Relaxed structures from a DFT study of interstitial Ru in HfO2 (P21/c)

They can include metastable forms and reference structures, such as a clean host or a free molecule. Learned potentials proposed many of the starting structures, and made any amorphous part.

A periodic cell (Hf48O96Ru), relaxed in HSE06:
145
Lattice="-4.2489 10.3633 -5.2169 4.2489 10.3633 5.2169 11.0918 -5.1816 -5.2374" pbc="T T T"
Hf 7.745 5.397 -8.932
O 6.176 6.522 -7.964
O 6.649 3.851 -7.748
O 6.657 9.034 -7.749
O 8.479 11.243 -7.054
O 8.477 0.858 -7.049
O 3.367 6.049 -7.025
O 8.474 6.05 -7.037
Hf 5.102 4.983 -6.761
Hf 5.085 10.147 -6.765
Hf 7.282 2.364 -6.337
Hf 2.188 7.554 -6.305
Hf 7.307 7.567 -6.327
O 8.969 3.446 -6.058
O 9.022 -1.723 -6.04
O 3.952 3.485 -6.015
O -1.209 8.642 -6.03
O 3.912 8.636 -6.044
O 9.017 8.657 -6.046
O 10.85 -3.925 -5.362
O 5.737 6.446 -5.351
O 5.748 11.624 -5.361
O 10.851 11.626 -5.361
O 5.719 1.248 -5.342
O 10.844 1.235 -5.348
O 0.615 6.445 -5.328
O 10.766 6.454 -5.306
O 0.618 11.608 -5.319
O 6.226 9.116 -5.151
O 6.24 3.935 -5.12
O 11.169 3.881 -5.08
O 1.104 9.103 -5.105
O 8.007 1.698 -4.446
O 2.929 6.914 -4.412
O 8.021 6.93 -4.415
O -2.18 12.085 -4.412
O 2.933 12.075 -4.423
O 8.063 12.094 -4.446
Hf 9.769 -2.37 -4.155
Hf 4.661 7.985 -4.157
Hf 9.776 13.181 -4.158
Hf 4.677 2.817 -4.125
Hf 9.695 2.774 -4.14
Hf -0.468 7.985 -4.133
Hf 9.753 7.998 -4.147
Hf -0.459 13.162 -4.125
Hf 4.648 13.17 -4.14
Hf 6.911 10.579 -3.753
Hf 6.856 0.201 -3.698
Hf 11.988 0.226 -3.731
Hf 1.759 5.403 -3.693
Hf 6.866 5.402 -3.707
Hf 1.77 10.562 -3.703
Hf 11.994 10.575 -3.718
Hf 6.871 15.761 -3.693
Hf 11.793 5.363 -3.601
O 8.589 -0.867 -3.432
O 3.483 4.325 -3.418
O 8.577 4.318 -3.413
O -1.634 9.496 -3.408
O 3.528 9.519 -3.447
O 8.619 9.526 -3.446
O 3.477 14.669 -3.409
O 8.586 14.671 -3.422
O 5.365 11.706 -2.774
O 5.308 1.331 -2.714
O 10.421 1.334 -2.745
O 0.186 6.524 -2.717
O 5.29 6.514 -2.73
O 10.328 6.553 -2.676
O 0.21 11.683 -2.69
O 10.42 11.7 -2.748
O 5.3 16.877 -2.712
O 5.879 8.999 -2.564
O 5.781 -1.339 -2.497
O 0.673 3.833 -2.512
O 5.786 3.846 -2.497
O 10.838 3.848 -2.461
O 0.674 9.033 -2.491
O 10.912 9.033 -2.513
O 0.665 14.201 -2.492
O 5.784 14.217 -2.497
O 2.594 11.29 -1.869
O 2.493 0.864 -1.817
O 7.618 0.875 -1.819
O 2.468 6.02 -1.79
O 7.585 6.024 -1.8
O 12.687 6.047 -1.805
O 7.627 11.229 -1.829
O 2.491 16.404 -1.8
Hf 4.411 10.198 -1.614
Hf 4.21 -0.217 -1.53
Hf -0.892 4.961 -1.531
Hf 4.208 4.968 -1.527
Hf 9.287 4.967 -1.486
Hf -0.909 10.135 -1.495
Hf 9.336 10.146 -1.536
Hf -0.897 15.34 -1.533
Hf 4.214 15.323 -1.516
Hf 1.33 2.375 -1.094
Hf 6.426 2.365 -1.086
Hf 11.555 2.376 -1.102
Hf 1.317 7.571 -1.079
Hf 6.448 7.552 -1.099
Hf 11.541 7.57 -1.076
Hf 1.291 12.736 -1.062
Hf 6.512 12.777 -1.105
Hf 1.32 17.927 -1.102
O 3.161 8.512 -0.938
O 3.056 3.442 -0.808
O 8.139 3.451 -0.798
O 13.265 3.479 -0.816
O 8.188 8.614 -0.831
O 3.036 13.798 -0.802
O 5.034 11.687 -0.157
O 4.883 6.426 -0.11
O 9.981 6.43 -0.092
Ru 2.519 10.28 -0.043
O 0.249 3.918 0.102
O 5.351 3.915 0.116
O 10.454 3.922 0.121
O 5.455 9.097 0.064
O 10.469 9.101 0.109
O 0.239 14.29 0.105
O 5.358 14.313 0.104
O 0.244 19.479 0.092
O 2.073 6.929 0.791
O 7.19 6.889 0.801
O 12.294 6.909 0.802
O 7.239 12.099 0.813
O 2.059 17.275 0.796
O 2.013 12.11 0.861
Hf 3.818 7.988 1.038
Hf 8.896 7.978 1.084
Hf 3.806 13.158 1.067
Hf 6.009 5.389 1.522
Hf 6.024 10.592 1.487
O 2.621 4.324 1.789
O 7.734 9.497 1.792
O 2.626 14.673 1.787
O 2.499 9.413 1.857
O 4.446 6.527 2.482
O 4.43 11.687 2.471
O 4.901 9.045 2.679
Hf 3.347 10.159 3.688

A periodic cell (Hf48O96Ru, charge +1, net moment 1 μB), relaxed in HSE06:
145
Lattice="-4.2489 10.3633 -5.2169 4.2489 10.3633 5.2169 11.0918 -5.1816 -5.2374" pbc="T T T"
Hf 7.749 5.398 -8.927
O 6.179 6.518 -7.959
O 6.661 3.853 -7.74
O 6.658 9.032 -7.749
O 8.48 11.242 -7.05
O 8.477 0.87 -7.039
O 3.36 6.036 -7.022
O 8.487 6.053 -7.036
Hf 5.092 4.971 -6.763
Hf 5.086 10.149 -6.769
Hf 7.295 2.377 -6.325
Hf 2.188 7.554 -6.313
Hf 7.311 7.565 -6.33
O 3.919 8.626 -6.059
O 9.02 -1.725 -6.036
O 3.93 3.458 -6.032
O 9.017 3.453 -6.043
O -1.208 8.641 -6.027
O 9.022 8.653 -6.043
O 10.85 -3.921 -5.354
O 10.846 1.247 -5.351
O 5.742 6.438 -5.355
O 5.751 11.624 -5.362
O 10.851 11.629 -5.356
O 5.731 1.253 -5.34
O 0.619 6.439 -5.327
O 10.793 6.453 -5.295
O 0.616 11.607 -5.32
O 6.23 9.115 -5.158
O 6.225 3.928 -5.121
O 1.106 9.102 -5.107
O 8.026 1.723 -4.429
O 2.937 6.907 -4.425
O 8.022 6.93 -4.412
O -2.176 12.085 -4.414
O 2.934 12.068 -4.421
O 8.066 12.1 -4.444
Hf 4.674 7.962 -4.184
Hf 9.781 13.184 -4.155
Hf 9.769 -2.373 -4.148
Hf 4.661 2.805 -4.136
Hf 9.729 2.789 -4.149
Hf -0.467 7.986 -4.136
Hf 9.75 8.003 -4.147
Hf -0.46 13.165 -4.128
Hf 4.648 13.167 -4.144
Hf 6.924 10.581 -3.766
Hf 6.864 0.21 -3.698
Hf 11.99 0.217 -3.722
Hf 1.769 5.404 -3.703
Hf 6.872 5.393 -3.711
Hf 1.765 10.562 -3.711
Hf 11.982 10.586 -3.71
Hf 6.871 15.759 -3.692
Hf 11.779 5.39 -3.558
O 3.524 9.497 -3.458
O 8.596 -0.855 -3.44
O 3.48 4.312 -3.422
O 8.6 4.33 -3.423
O -1.619 9.501 -3.404
O 8.627 9.535 -3.448
O 3.476 14.666 -3.411
O 8.594 14.677 -3.428
O 5.36 11.69 -2.776
O 5.296 1.329 -2.721
O 10.427 1.342 -2.748
O 0.19 6.519 -2.719
O 5.295 6.505 -2.735
O 10.321 6.563 -2.662
O 0.222 11.689 -2.687
O 10.418 11.709 -2.738
O 5.298 16.876 -2.712
O 5.884 8.981 -2.582
O 5.777 -1.336 -2.502
O 0.674 3.845 -2.505
O 5.787 3.836 -2.507
O 10.845 3.855 -2.468
O 0.696 9.034 -2.481
O 10.91 9.039 -2.509
O 0.669 14.207 -2.492
O 5.779 14.202 -2.496
O 2.605 11.289 -1.857
O 2.484 0.862 -1.819
O 7.611 0.868 -1.816
O 2.496 6.04 -1.809
O 7.578 6.01 -1.796
O 12.681 6.048 -1.786
O 7.606 11.215 -1.821
O 2.493 16.407 -1.804
Hf 4.426 10.154 -1.686
Hf 4.208 -0.216 -1.534
Hf -0.905 4.959 -1.521
Hf 4.223 4.959 -1.534
Hf 9.281 4.964 -1.478
Hf -0.894 10.15 -1.504
Hf 9.334 10.152 -1.533
Hf -0.899 15.341 -1.528
Hf 4.216 15.328 -1.522
Hf 1.331 2.377 -1.088
Hf 6.424 2.361 -1.089
Hf 11.557 2.378 -1.1
Hf 1.3 7.523 -1.103
Hf 6.456 7.542 -1.097
Hf 11.532 7.583 -1.061
Hf 1.296 12.771 -1.063
Hf 6.477 12.756 -1.095
Hf 1.324 17.925 -1.095
O 3.102 8.588 -0.891
O 3.052 3.45 -0.807
O 8.139 3.445 -0.8
O 13.271 3.477 -0.823
O 8.183 8.614 -0.832
O 3.034 13.816 -0.786
O 4.873 6.43 -0.113
O 9.975 6.429 -0.086
O 4.904 11.633 -0.146
Ru 2.557 10.363 -0.003
O 0.245 3.924 0.103
O 5.354 3.916 0.111
O 10.454 3.921 0.118
O 0.21 9.093 0.139
O 5.413 9.092 0.051
O 10.463 9.107 0.111
O 0.241 14.296 0.106
O 5.36 14.298 0.107
O 0.248 19.482 0.096
O 2.08 6.911 0.78
O 7.183 6.892 0.799
O 12.286 6.918 0.815
O 7.188 12.092 0.799
O 2.061 17.276 0.8
O 2.011 12.138 0.884
Hf 3.818 7.956 1.056
Hf 8.895 7.98 1.086
Hf 3.814 13.204 1.096
Hf 6.013 5.386 1.521
Hf 6.007 10.576 1.497
O 2.62 4.319 1.797
O 2.509 9.438 1.85
O 7.719 9.492 1.791
O 2.618 14.686 1.802
O 4.445 6.519 2.485
O 4.418 11.693 2.474
O 4.891 9.038 2.68
Hf 3.349 10.164 3.704

A periodic cell (Hf48O96Ru, charge +3, net moment 1 μB), relaxed in HSE06:
145
Lattice="-4.2489 10.3633 -5.2169 4.2489 10.3633 5.2169 11.0918 -5.1816 -5.2374" pbc="T T T"
Hf 7.72 5.412 -8.909
O 6.176 6.55 -7.936
O 6.657 3.869 -7.719
O 6.691 9.043 -7.727
O 8.435 0.88 -6.998
O 3.34 6.019 -7.034
O 8.486 6.08 -7.018
O 8.501 11.239 -7.034
Hf 5.108 10.17 -6.779
Hf 5.085 4.977 -6.747
Hf 7.279 2.428 -6.252
Hf 2.269 7.611 -6.348
Hf 7.313 7.583 -6.319
O 9.03 -1.702 -6.071
O 3.946 3.42 -6.062
O 3.943 8.604 -6.077
O 9.02 3.471 -6.026
O -1.241 8.619 -5.999
O 9.156 8.642 -5.991
O 5.75 11.614 -5.359
O 10.846 -3.914 -5.345
O 5.726 1.246 -5.296
O 10.846 1.272 -5.333
O 5.748 6.444 -5.341
O 10.867 6.507 -5.335
O 0.624 11.581 -5.322
O 10.784 11.668 -5.287
O 0.225 6.212 -5.234
O 6.206 3.931 -5.102
O 1.089 9.037 -5.126
O 6.208 9.101 -5.12
O 2.801 6.902 -4.471
O 8.033 1.758 -4.386
O 8.013 6.941 -4.384
O -2.187 12.087 -4.406
O 2.936 12.074 -4.435
O 8.011 12.125 -4.399
Hf 9.788 -2.356 -4.157
Hf 4.677 13.117 -4.21
Hf 4.643 2.79 -4.128
Hf 9.77 2.824 -4.141
Hf 9.687 7.934 -4.113
Hf -0.455 8.029 -4.089
Hf 4.644 7.962 -4.143
Hf -0.463 13.158 -4.139
Hf 9.729 13.196 -4.145
Hf 6.932 15.766 -3.774
Hf 6.875 0.217 -3.699
Hf 12.003 0.224 -3.708
Hf 1.727 5.352 -3.677
Hf 6.848 5.375 -3.683
Hf 11.997 5.413 -3.716
Hf 1.767 10.568 -3.711
Hf 6.871 10.568 -3.714
Hf 11.748 10.628 -3.509
O 3.522 14.664 -3.463
O 8.639 14.751 -3.461
O 8.618 -0.85 -3.446
O 3.456 4.306 -3.427
O 8.599 4.351 -3.443
O -1.66 9.485 -3.387
O 3.47 9.465 -3.444
O 8.616 9.526 -3.427
O 5.295 1.325 -2.708
O 10.432 1.339 -2.732
O 0.164 6.533 -2.689
O 5.265 6.502 -2.735
O 10.419 6.52 -2.728
O 0.193 11.685 -2.717
O 5.299 11.676 -2.742
O 5.344 16.872 -2.727
O 10.303 11.762 -2.641
O 5.902 14.146 -2.603
O 5.787 -1.338 -2.517
O 0.632 3.84 -2.523
O 5.773 3.842 -2.512
O 10.91 3.857 -2.536
O 0.672 9.042 -2.507
O 5.78 8.995 -2.525
O 10.862 9.036 -2.517
O 0.7 14.194 -2.535
O 2.495 0.848 -1.802
O 7.607 0.831 -1.801
O 2.476 6.037 -1.816
O 7.587 6.031 -1.798
O 12.728 6.072 -1.831
O 2.524 11.241 -1.837
O 7.566 11.157 -1.783
O 2.537 16.389 -1.788
Hf 4.457 15.28 -1.735
Hf 4.237 10.133 -1.552
Hf 4.208 -0.231 -1.528
Hf -0.885 5.004 -1.484
Hf 4.202 4.957 -1.536
Hf 9.33 4.965 -1.545
Hf 9.274 10.142 -1.471
Hf -0.902 10.159 -1.512
Hf -0.862 15.375 -1.546
Hf 1.334 2.366 -1.077
Hf 6.435 2.357 -1.103
Hf 11.562 2.392 -1.116
Hf 6.417 7.537 -1.087
Hf 1.328 7.568 -1.085
Hf 11.557 7.571 -1.093
Hf 1.32 12.698 -1.134
Hf 6.477 12.712 -1.1
Hf 1.246 18.015 -1.084
O 8.172 3.424 -0.858
O 3.106 13.824 -0.872
O 3.043 3.446 -0.808
O 13.273 3.477 -0.826
O 3.052 8.64 -0.818
O 8.144 8.605 -0.806
O 4.863 6.417 -0.107
O 9.996 6.441 -0.125
O 4.869 11.606 -0.115
O 5.421 14.24 0.043
O 0.639 14.515 0.011
Ru 2.557 15.545 -0.003
O 0.25 3.947 0.1
O 5.359 3.91 0.089
O 10.479 3.935 0.052
O 0.241 9.145 0.098
O 5.359 9.096 0.1
O 10.458 9.104 0.098
O 0.244 19.484 0.108
O 2.071 6.917 0.801
O 7.176 6.883 0.826
O 12.31 6.94 0.778
O 2.105 12.108 0.775
O 7.182 12.068 0.799
O 2.008 17.266 0.865
Hf 3.779 7.997 1.07
Hf 8.897 7.974 1.065
Hf 3.868 13.074 1.077
Hf 5.999 5.359 1.477
Hf 6.028 10.553 1.517
O 2.638 4.326 1.809
O 2.619 9.515 1.795
O 7.727 9.473 1.803
O 2.577 14.701 1.781
O 4.481 6.523 2.516
O 4.456 11.687 2.495
O 4.906 9.039 2.715
Hf 3.335 10.173 3.693

A periodic cell (Hf48O96Ru, charge +4, net moment 2 μB), relaxed in HSE06:
145
Lattice="-4.2489 10.3633 -5.2169 4.2489 10.3633 5.2169 11.0918 -5.1816 -5.2374" pbc="T T T"
Hf 7.754 5.411 -8.929
O 6.184 6.527 -7.951
O 6.662 9.046 -7.755
O 6.698 3.866 -7.728
O 8.476 11.262 -7.051
O 8.488 0.902 -7.016
O 3.361 6.014 -7.022
O 8.5 6.064 -7.036
Hf 5.115 4.995 -6.783
Hf 5.079 10.149 -6.759
Hf 7.309 2.404 -6.321
Hf 2.188 7.533 -6.32
Hf 7.308 7.58 -6.336
O 3.957 3.424 -6.078
O 3.918 8.611 -6.064
O 9.019 -1.709 -6.027
O 9.174 3.464 -5.982
O -1.202 8.621 -6.023
O 9.022 8.663 -6.046
O 5.749 6.435 -5.36
O 10.844 -3.906 -5.335
O 5.743 1.263 -5.342
O 10.874 1.337 -5.331
O 0.626 6.393 -5.318
O 10.775 6.497 -5.284
O 0.612 11.593 -5.322
O 5.747 11.626 -5.337
O 10.845 11.634 -5.342
O 6.229 9.12 -5.165
O 6.213 3.919 -5.119
O 1.112 9.088 -5.126
O 7.999 1.757 -4.383
O 2.937 6.891 -4.434
O 8.003 6.949 -4.396
O -2.182 12.106 -4.417
O 2.922 12.055 -4.368
O 8.064 12.132 -4.444
Hf 4.677 7.93 -4.214
Hf 4.648 13.146 -4.15
Hf -0.475 13.184 -4.152
Hf 9.793 13.195 -4.161
Hf 9.769 -2.352 -4.141
Hf 9.665 2.737 -4.105
Hf 4.648 2.777 -4.14
Hf -0.464 7.971 -4.137
Hf 9.708 8.028 -4.146
Hf 6.938 10.594 -3.784
Hf 6.842 0.186 -3.677
Hf 11.993 0.234 -3.716
Hf 1.768 5.385 -3.711
Hf 6.872 5.384 -3.716
Hf 1.738 10.527 -3.747
Hf 11.964 10.599 -3.684
Hf 6.878 15.76 -3.702
Hf 11.691 5.478 -3.507
O 8.643 9.588 -3.468
O 8.623 14.697 -3.451
O 8.595 -0.832 -3.439
O 3.469 4.279 -3.445
O 8.623 4.347 -3.422
O -1.608 9.515 -3.412
O 3.525 9.483 -3.428
O 3.481 14.646 -3.41
O 5.259 1.316 -2.733
O 10.414 1.342 -2.721
O 0.194 6.499 -2.713
O 5.303 6.492 -2.742
O 0.24 11.716 -2.704
O 5.329 11.683 -2.713
O 10.424 11.739 -2.716
O 5.295 16.863 -2.706
O 10.277 6.592 -2.637
O 5.928 8.953 -2.607
O 5.772 -1.345 -2.51
O 5.781 3.806 -2.528
O 0.671 3.864 -2.51
O 10.877 3.862 -2.531
O 0.696 9.006 -2.535
O 10.902 9.054 -2.501
O 0.647 14.235 -2.508
O 5.791 14.203 -2.523
O 2.472 0.848 -1.812
O 7.583 0.848 -1.793
O 7.563 5.957 -1.776
O 2.532 6.071 -1.837
O 12.681 6.062 -1.816
O 7.582 11.198 -1.821
O 2.497 16.383 -1.796
Hf 4.514 10.067 -1.737
O 2.452 11.161 -1.716
Hf 4.241 4.946 -1.56
Hf -0.873 10.201 -1.559
Hf 4.203 -0.229 -1.532
Hf -0.903 4.979 -1.513
Hf 9.268 4.951 -1.46
Hf 9.333 10.162 -1.527
Hf 4.212 15.311 -1.528
Hf -0.928 15.368 -1.525
Hf 1.329 2.392 -1.087
Hf 6.412 2.35 -1.083
Hf 11.558 2.399 -1.094
Hf 1.319 7.512 -1.138
Hf 6.497 7.517 -1.098
Hf 6.541 12.808 -1.139
Hf 1.214 12.882 -1.087
Hf 1.34 17.906 -1.071
Hf 11.529 7.615 -1.03
O 13.283 3.49 -0.876
O 3.11 8.67 -0.86
O 8.142 3.413 -0.8
O 3.053 3.458 -0.824
O 8.202 8.596 -0.847
O 3.003 13.782 -0.787
O 4.874 6.418 -0.117
O 9.976 6.425 -0.079
O 5.431 9.048 0.04
O 0.696 9.379 -0.002
Ru 2.557 10.363 -0.003
O 4.418 11.348 -0.005
O 5.361 3.911 0.099
O 10.458 3.919 0.093
O 0.239 3.97 0.095
O 10.457 9.11 0.116
O 5.331 14.208 0.087
O 0.239 14.308 0.11
O 0.253 19.497 0.098
O 7.031 12.081 0.738
O 2.11 6.945 0.78
O 7.184 6.882 0.802
O 12.287 6.934 0.821
O 2.06 17.268 0.817
O 2.003 12.056 0.853
Hf 3.9 7.844 1.081
Hf 8.898 7.965 1.092
Hf 3.794 13.215 1.131
Hf 6.042 5.359 1.518
Hf 5.987 10.526 1.552
O 2.662 9.566 1.709
O 2.616 4.344 1.79
O 7.705 9.481 1.792
O 2.582 14.656 1.83
O 4.467 6.492 2.502
O 4.418 11.72 2.529
O 4.874 9.011 2.697
Hf 3.375 10.2 3.74

A periodic cell (Hf48O96Ru, charge -2), relaxed in HSE06:
145
Lattice="-4.2489 10.3633 -5.2169 4.2489 10.3633 5.2169 11.0918 -5.1816 -5.2374" pbc="T T T"
Hf 7.74 5.401 -8.92
O 6.154 6.524 -7.953
O 6.632 3.835 -7.732
O 6.644 9.029 -7.718
O 8.472 0.864 -7.045
O 8.407 5.999 -6.992
O 3.368 6.064 -7.02
O 8.492 11.217 -7.031
Hf 5.08 4.972 -6.754
Hf 5.075 10.166 -6.756
Hf 7.305 2.374 -6.324
Hf 2.181 7.581 -6.297
Hf 7.292 7.554 -6.304
O 9.021 -1.724 -6.034
O 9.009 3.429 -6.018
O 3.922 3.456 -6.036
O -1.221 8.645 -6.028
O 9.016 8.628 -6.039
O 3.899 8.669 -6.016
O 10.852 1.248 -5.351
O 0.578 11.603 -5.38
O 5.807 11.617 -5.363
O 10.848 11.618 -5.36
O 10.833 -3.927 -5.342
O 5.739 1.263 -5.345
O 0.617 6.433 -5.348
O 5.728 6.437 -5.337
O 10.826 6.414 -5.293
O 6.227 3.929 -5.126
O 1.077 9.114 -5.106
O 6.208 9.111 -5.109
O 3.166 11.81 -4.581
O 8.052 1.714 -4.44
O 2.919 6.91 -4.414
O 8.032 6.923 -4.403
O -2.178 12.054 -4.418
O 8.06 12.102 -4.42
Hf 9.779 7.975 -4.155
Hf 4.736 13.139 -4.152
Hf 9.772 13.178 -4.15
Hf 9.762 -2.376 -4.143
Hf 4.664 2.811 -4.138
Hf 9.765 2.8 -4.142
Hf -0.469 8 -4.133
Hf 4.629 8.018 -4.126
Hf -0.38 13.126 -4.148
Hf 6.872 0.236 -3.701
Hf 12.01 0.194 -3.707
Hf 1.74 5.396 -3.713
Hf 6.866 5.392 -3.703
Hf 11.987 5.403 -3.714
Hf 6.895 10.575 -3.705
Hf 11.987 10.569 -3.73
Hf 6.86 15.769 -3.697
Hf 1.708 10.656 -3.593
O 3.701 14.963 -3.561
Ru 2.315 13.279 -3.477
O 8.588 -0.874 -3.423
O 3.469 4.318 -3.446
O 8.602 4.326 -3.43
O -1.689 9.443 -3.388
O 3.461 9.478 -3.361
O 8.614 9.504 -3.437
O 8.594 14.694 -3.436
O 10.428 11.693 -2.752
O 5.3 1.34 -2.732
O 10.438 1.33 -2.745
O 0.171 6.502 -2.737
O 5.299 6.526 -2.741
O 10.418 6.518 -2.712
O 5.353 11.663 -2.709
O 5.336 16.935 -2.712
O -0.05 11.616 -2.646
O 5.797 -1.309 -2.505
O 0.664 3.845 -2.497
O 5.794 3.85 -2.543
O 10.903 3.846 -2.516
O 0.623 8.991 -2.489
O 5.806 9.029 -2.512
O 10.913 9.021 -2.519
O 5.827 14.206 -2.485
O 0.714 14.253 -2.508
O 7.638 0.907 -1.877
O 2.489 0.857 -1.812
O 2.457 6.035 -1.812
O 7.601 6.042 -1.798
O 12.724 6.039 -1.809
O 7.647 11.238 -1.813
O 2.499 16.43 -1.837
Hf 4.196 4.99 -1.568
O 2.357 10.961 -1.569
Hf 4.217 15.341 -1.551
Hf 4.221 -0.218 -1.528
Hf -0.897 4.966 -1.52
Hf 9.335 4.964 -1.522
Hf -0.912 10.141 -1.493
Hf 4.199 10.131 -1.508
Hf 9.354 10.153 -1.547
Hf -0.883 15.307 -1.54
Hf 1.341 2.372 -1.07
Hf 11.579 2.381 -1.116
Hf 1.316 7.557 -1.088
Hf 6.448 7.585 -1.116
Hf 11.553 7.553 -1.098
Hf 1.364 12.687 -1.106
Hf 6.444 12.733 -1.091
Hf 1.319 17.918 -1.094
Hf 6.441 2.383 -1.036
O 8.192 3.443 -0.833
O 3.02 3.456 -0.831
O 13.301 3.45 -0.838
O 3.083 8.546 -0.815
O 8.185 8.651 -0.841
O 3.027 13.89 -0.739
O 4.877 6.51 -0.142
O 9.977 6.453 -0.114
O 4.86 11.642 -0.116
O 5.25 4.074 -0.028
O 0.235 3.919 0.122
O 10.534 3.954 0.073
O 0.242 9.09 0.126
O 5.351 9.144 0.097
O 10.482 9.117 0.092
O 0.229 14.285 0.101
O 5.368 14.288 0.106
O 0.246 19.475 0.111
O 2.06 6.901 0.821
O 12.287 6.908 0.793
O 7.167 7.018 0.784
O 2.07 12.105 0.848
O 7.183 12.092 0.799
O 2.07 17.245 0.781
Hf 3.785 7.988 1.077
Hf 8.917 8.014 1.071
Hf 3.786 13.182 1.093
Hf 6.022 5.485 1.452
Hf 6.008 10.591 1.519
O 2.625 4.29 1.813
O 2.619 9.506 1.791
O 7.739 9.519 1.779
O 2.605 14.677 1.827
O 4.428 6.531 2.485
O 4.439 11.696 2.501
O 4.928 9.034 2.712
Hf 3.367 10.157 3.69

A periodic cell (Hf48O96Ru, charge -1, net moment 1 μB), relaxed in HSE06:
145
Lattice="-4.2489 10.3633 -5.2169 4.2489 10.3633 5.2169 11.0918 -5.1816 -5.2374" pbc="T T T"
Hf 7.741 5.401 -8.932
O 6.167 6.504 -7.957
O 6.654 3.845 -7.736
O 6.645 9.003 -7.741
O 8.472 0.872 -7.041
O 3.355 6.042 -7.008
O 8.48 6.041 -7.037
O 8.458 11.101 -7.041
Hf 5.081 4.968 -6.766
Hf 5.075 10.132 -6.757
Hf 7.3 2.381 -6.324
Hf 7.305 7.547 -6.321
Hf 2.18 7.555 -6.297
O 9.04 8.613 -6.057
O 8.995 -1.69 -5.988
O 3.912 3.465 -6.036
O 9.028 3.456 -6.039
O -1.196 8.627 -6.027
O 3.907 8.63 -6.034
O 5.734 1.273 -5.352
O 10.862 6.432 -5.356
O 10.875 -3.914 -5.347
O 10.844 1.248 -5.348
O 0.617 6.431 -5.307
O 5.734 6.435 -5.344
O 0.64 11.623 -5.339
O 5.73 11.589 -5.343
O 10.881 11.566 -5.331
O 6.223 3.932 -5.122
O 1.102 9.104 -5.103
O 6.224 9.092 -5.122
O 8.036 1.734 -4.426
O 2.925 6.907 -4.405
O 8.043 6.905 -4.436
O -2.163 12.084 -4.412
O 2.932 12.095 -4.417
O 8.047 12.071 -4.44
Hf 9.761 2.802 -4.15
Hf 9.764 7.995 -4.151
Hf 9.775 13.153 -4.167
Hf 9.751 -2.364 -4.144
Hf 4.659 2.817 -4.147
Hf -0.468 7.981 -4.127
Hf 4.655 7.977 -4.144
Hf -0.444 13.162 -4.146
Hf 4.643 13.18 -4.148
Hf 6.867 0.221 -3.706
Hf 11.993 0.183 -3.734
Hf 1.749 5.396 -3.684
Hf 6.888 5.4 -3.696
Hf 12.003 5.427 -3.705
Hf 1.764 10.574 -3.707
Hf 6.86 10.571 -3.703
Hf 11.979 10.558 -3.703
Hf 6.833 15.803 -3.69
O 8.603 -0.824 -3.421
O 3.477 4.317 -3.42
O 8.599 4.319 -3.422
O -1.629 9.496 -3.411
O 3.484 9.495 -3.433
O 8.574 9.489 -3.427
O 3.477 14.693 -3.421
O 8.585 14.671 -3.442
O 10.393 6.531 -2.781
O 10.425 1.291 -2.749
O 5.311 1.35 -2.732
O 0.187 6.518 -2.711
O 5.298 6.517 -2.73
O 0.196 11.69 -2.73
O 5.301 11.702 -2.739
O 10.414 11.702 -2.746
O 5.269 16.911 -2.668
O 5.793 -1.318 -2.488
O 0.665 3.846 -2.494
O 10.894 3.769 -2.533
O 5.793 3.857 -2.51
O 0.678 9.027 -2.497
O 5.782 9.03 -2.511
O 10.873 9.026 -2.51
O 0.685 14.199 -2.511
O 5.769 14.221 -2.496
O 12.957 6.318 -1.98
O 2.503 0.869 -1.796
O 7.615 0.873 -1.805
O 2.492 6.04 -1.793
O 7.615 6.088 -1.82
O 2.507 11.227 -1.831
O 7.613 11.25 -1.832
O 2.484 16.401 -1.795
Hf 4.218 -0.208 -1.52
Hf -0.917 4.946 -1.51
Hf 4.224 4.972 -1.533
Hf 9.38 5.023 -1.523
Hf -0.887 10.144 -1.52
Hf 4.217 10.145 -1.534
Hf 9.329 10.146 -1.534
Hf -0.869 15.3 -1.529
Hf 4.214 15.337 -1.518
Hf 11.578 2.243 -1.134
Hf 1.34 2.382 -1.087
Hf 6.461 2.394 -1.098
Hf 1.316 7.557 -1.08
Hf 6.44 7.568 -1.085
Hf 1.333 12.725 -1.101
Hf 6.44 12.748 -1.105
Hf 1.32 17.91 -1.079
O 13.503 3.169 -0.967
Hf 11.494 7.502 -1.028
Ru 12.063 4.842 -0.891
O 3.062 3.453 -0.818
O 8.17 3.477 -0.807
O 3.045 8.629 -0.818
O 8.113 8.697 -0.79
O 3.046 13.825 -0.813
O 4.857 6.44 -0.121
O 4.882 11.629 -0.14
O 9.757 6.527 -0.036
O 0.253 3.921 0.106
O 5.364 3.935 0.099
O 10.479 3.888 0.127
O 0.247 9.109 0.109
O 5.337 9.124 0.094
O 10.433 9.137 0.111
O 0.254 14.262 0.11
O 5.351 14.29 0.116
O 0.277 19.476 0.122
O 2.101 12.057 0.73
O 2.055 6.91 0.824
O 7.116 6.964 0.838
O 7.188 12.1 0.786
O 2.07 17.257 0.814
O 12.219 7.045 0.923
Hf 3.787 7.985 1.084
Hf 8.88 8.011 1.108
Hf 3.787 13.164 1.073
Hf 6.005 5.407 1.517
Hf 6.027 10.585 1.495
O 2.638 4.304 1.777
O 2.644 9.52 1.774
O 7.733 9.546 1.812
O 2.605 14.653 1.814
O 4.428 6.503 2.499
O 4.498 11.7 2.466
O 4.982 9.004 2.686
Hf 3.458 10.158 3.645
